Relaxed crystal structures

LuAl3C3 (P63/mmc), relaxed in HSE06:
{"group": "P6_3/mmc", "cell": {"a": 3.387, "c": 17.061}, "sites": [["Lu", "2a", 0, 0, 0], ["Al", "2c", "1/3", "2/3", 0.25], ["Al", "4f", "1/3", "2/3", 0.6324], ["C", "2d", "1/3", "2/3", 0.75], ["C", "4f", "1/3", "2/3", 0.0908]]}

LiBC (I4/mcm), relaxed in HSE06:
{"group": "I4/mcm", "cell": {"a": 5.358, "c": 7.367}, "sites": [["Li", "4a", 0, 0, 0.25], ["Li", "4b", 0, 0.5, 0.25], ["B", "8h", 0.1457, 0.6457, 0], ["C", "8h", 0.346, 0.846, 0]]}

BeB2C2 (Pmmn), relaxed in HSE06:
{"group": "Pmmn", "origin": 2, "cell": {"a": 5.402, "b": 6.121, "c": 4.673}, "sites": [["Be", "4e", 0.25, 0.0469, 0.1827], ["B", "2a", 0.25, 0.25, 0.5215], ["B", "2b", 0.25, 0.75, 0.5007], ["B", "4f", 0.5018, 0.25, 0.0083], ["C", "2a", 0.25, 0.25, 0.8564], ["C", "2b", 0.25, 0.75, 0.166], ["C", "4f", 0.0075, 0.25, 0.3396]]}

CaC2 (C2/m), relaxed in HSE06:
{"group": "C2/m", "cell": {"a": 7.199, "b": 3.834, "c": 7.38, "beta": 107.04}, "sites": [["Ca", "4i", 0.2045, 0, 0.2462], ["C", "4i", 0.0789, 0, 0.5639], ["C", "4i", 0.4509, 0, 0.057]]}

Al3BC3 (P63/mmc), relaxed in HSE06:
{"group": "P6_3/mmc", "cell": {"a": 3.408, "c": 15.791}, "sites": [["Al", "2b", 0, 0, 0.25], ["Al", "4f", "1/3", "2/3", 0.1223], ["B", "2a", 0, 0, 0], ["C", "2c", "1/3", "2/3", 0.25], ["C", "4e", 0, 0, 0.0908]]}
